Relaxed surfaces of Hf5Zr3N2 (C2/m)

Miller indices refer to the conventional cell with roughly a = 11.2 Å, b = 6.4 Å, c = 10.3 Å, beta = 90.0°. A slab's termination, or an adsorbate's site, needn't be the most stable one. Unless it was free, the lattice is the bulk crystal's, which may come from another functional.

A (20-1) slab (30 Hf, 12 N and 18 Zr atoms), relaxed in r2SCAN:
60
Lattice="6.4429 0 0 3.2214 11.7247 0 0 0 27.7003" pbc="T T F"
Hf 1.61 3.376 7.574
Hf 4.833 3.376 7.574
Hf 3.221 9.242 7.565
Hf 6.443 9.257 7.565
Hf 3.221 0.722 7.928
Zr 6.443 0.709 7.883
Zr 4.83 6.552 7.858
Zr 8.056 6.552 7.858
N 6.443 2.749 8.89
N 3.221 2.752 8.896
N 4.832 8.605 8.862
N 8.054 8.605 8.862
Hf 3.221 4.794 9.867
Zr 6.443 4.804 9.889
Zr 4.83 10.664 9.882
Zr 8.056 10.664 9.882
Hf 3.221 7.886 10.235
Hf 6.443 7.905 10.234
Hf 1.608 2.059 10.274
Hf 4.834 2.059 10.274
Hf 3.221 0.332 12.485
Hf 6.443 0.351 12.487
Hf 4.831 6.19 12.473
Hf 8.054 6.19 12.473
Zr 3.221 3.456 12.831
Hf 6.443 3.468 12.849
Zr 4.833 9.312 12.824
Zr 8.052 9.312 12.824
N 3.221 5.502 13.85
N 6.443 5.502 13.85
N 4.832 11.364 13.85
N 8.054 11.364 13.85
Zr 1.609 1.692 14.877
Zr 4.833 1.692 14.877
Zr 3.221 7.547 14.869
Hf 6.443 7.535 14.851
Hf 1.611 4.813 15.228
Hf 4.831 4.813 15.228
Hf 3.221 10.671 15.215
Hf 6.443 10.652 15.214
Hf 4.834 8.945 17.427
Hf 8.051 8.945 17.427
Hf 3.221 3.117 17.466
Hf 6.443 3.098 17.467
Zr 1.613 0.339 17.819
Zr 4.83 0.339 17.819
Hf 3.221 6.209 17.833
Zr 6.443 6.2 17.812
N 1.611 2.398 18.839
N 4.832 2.398 18.839
N 3.221 8.251 18.805
N 6.443 8.254 18.81
Zr 1.613 4.451 19.842
Zr 4.83 4.451 19.842
Hf 3.221 10.281 19.772
Zr 6.443 10.294 19.817
Hf 6.443 1.746 20.135
Hf 3.221 1.761 20.135
Hf 4.833 7.627 20.126
Hf 8.052 7.627 20.126

A (201) slab (30 Hf, 12 N and 18 Zr atoms), relaxed in r2SCAN with the first 20 atoms held:
60
Lattice="6.4429 0 0 -3.2214 11.7246 0 0 0 27.8016" pbc="T T F"
Zr 1.611 3.347 12.49
Zr 4.832 3.347 12.49
Hf 0 9.203 12.468
Zr 3.221 9.193 12.488
Zr 1.611 0.125 12.902
Zr 4.832 0.125 12.902
Zr 0 6.004 12.905
Hf 3.221 5.994 12.924
Hf 0 1.9 15.048
Hf 3.221 1.888 15.03
Hf -1.61 7.758 15.028
Hf 1.61 7.758 15.028
N 1.611 0.361 15.181
N 4.832 0.361 15.181
N 0 6.223 15.181
N 3.221 6.223 15.181
Hf 1.61 4.688 15.333
Hf 4.833 4.688 15.333
Hf 0 10.546 15.313
Hf 3.221 10.559 15.331
Zr 3.221 0.275 7.601
Zr -1.615 6.159 7.639
Zr 1.614 6.159 7.64
Hf -0.001 0.267 7.707
Zr 1.622 2.868 7.975
Zr 4.821 2.868 7.975
Zr 3.221 8.745 7.989
Hf 0 8.758 8.045
Hf 0 4.657 10.044
Hf 3.221 4.661 10.074
Hf -1.62 10.526 10.065
Hf 1.62 10.526 10.065
N 1.609 3.109 10.212
N 4.833 3.109 10.212
N 0 8.97 10.227
N 3.221 8.963 10.229
Hf 0 1.576 10.374
Hf 3.221 1.57 10.359
Hf -1.614 7.422 10.378
Hf 1.613 7.422 10.379
Hf 3.222 6.459 17.442
Zr 1.608 0.593 17.467
Zr 4.835 0.593 17.467
Zr 0 6.45 17.464
Zr 3.221 3.261 17.843
Hf 0 3.253 17.857
Zr -1.613 9.111 17.852
Zr 1.612 9.111 17.852
Hf 1.613 5 19.916
Hf 4.83 4.999 19.915
Hf 3.222 10.847 19.961
Hf 0 10.855 19.952
Hf 1.611 2.003 20.23
Hf 4.832 2.003 20.23
Hf 3.222 7.846 20.216
Hf 0 7.863 20.245
N 0 3.476 20.251
N 3.221 3.478 20.265
N -1.611 9.336 20.282
N 1.611 9.336 20.282

A (11-1) slab (30 Hf, 12 N and 18 Zr atoms), relaxed in r2SCAN with the first 20 atoms held:
60
Lattice="6.5291 0 0 3.1788 11.6885 0 0 0 27.7835" pbc="T T F"
Hf 3.211 2.453 12.424
Hf 8.07 8.301 12.418
Zr 6.408 2.448 12.469
Zr 4.727 8.281 12.479
N 4.768 4.03 12.665
N 3.093 9.875 12.665
Zr 3.129 5.612 12.86
Hf 6.325 5.608 12.906
Hf 4.646 11.448 12.911
Zr 7.988 11.468 12.85
Hf 1.449 3.798 14.937
Hf 4.8 3.796 14.882
Hf 3.139 9.625 14.882
Zr 6.317 9.624 14.938
N 6.358 5.374 15.124
N 4.683 11.218 15.124
Zr 6.399 1.123 15.309
Hf 4.737 6.949 15.31
Hf 3.048 1.123 15.365
Hf 7.915 6.952 15.366
Zr 1.542 5.596 7.624
Zr 6.386 11.452 7.622
N 1.583 1.326 7.714
Hf 4.919 5.635 7.666
N 6.445 7.166 7.708
Hf 3.228 11.485 7.686
Zr 4.872 8.81 7.945
Hf 3.119 2.891 8.049
Zr 6.544 2.965 7.961
Hf 7.973 8.73 8.047
Hf 1.605 1.102 10.029
Hf 4.804 1.088 9.975
Zr 3.149 6.916 9.976
Hf 6.482 6.927 10.023
N 3.181 2.696 10.207
N 8.035 8.538 10.204
Hf 1.545 4.262 10.395
Hf 4.735 4.276 10.449
Hf 3.045 10.133 10.448
Zr 6.381 10.12 10.392
Hf 6.391 5.13 17.342
Hf 4.725 10.978 17.339
Zr 3.067 5.133 17.382
Zr 7.93 10.977 17.387
N 3.095 0.866 17.582
N 7.948 6.707 17.576
Zr 1.445 2.486 17.81
Hf 4.653 2.46 17.777
Hf 2.996 8.295 17.758
Zr 6.313 8.324 17.815
Hf 3.164 0.652 19.741
Hf 7.998 6.507 19.739
Hf 4.558 6.454 19.809
Zr 6.267 0.594 19.856
N 4.679 2.234 20.086
Hf 6.191 3.79 20.12
N 3.012 8.072 20.091
Hf 4.561 9.616 20.123
Hf 7.955 9.638 20.131
Zr 3.049 3.805 20.173

A (001) slab (10 Hf, 4 N and 6 Zr atoms), relaxed in r2SCAN with the first 8 atoms held:
20
Lattice="6.4429 0 0 -3.2214 5.6791 0 0 0 22.7332" pbc="T T F"
Hf 1.611 0.877 10.064
Hf 4.832 0.877 10.064
Zr 0 3.794 10.089
Hf 3.221 3.816 10.088
Hf 3.221 1.978 12.641
Zr -1.611 4.718 12.614
Zr 1.611 4.718 12.614
Hf 0 1.968 12.661
Hf 0 1.891 7.64
Zr 3.221 1.906 7.593
Hf -1.608 4.896 7.556
Hf 1.608 4.896 7.556
N 0 5.67 8.827
N 3.221 5.663 8.832
N -1.61 2.852 13.884
N 1.61 2.852 13.884
Zr 1.615 0.946 15.131
Zr 4.828 0.946 15.131
Hf 0 3.624 15.159
Hf 3.221 3.619 15.155
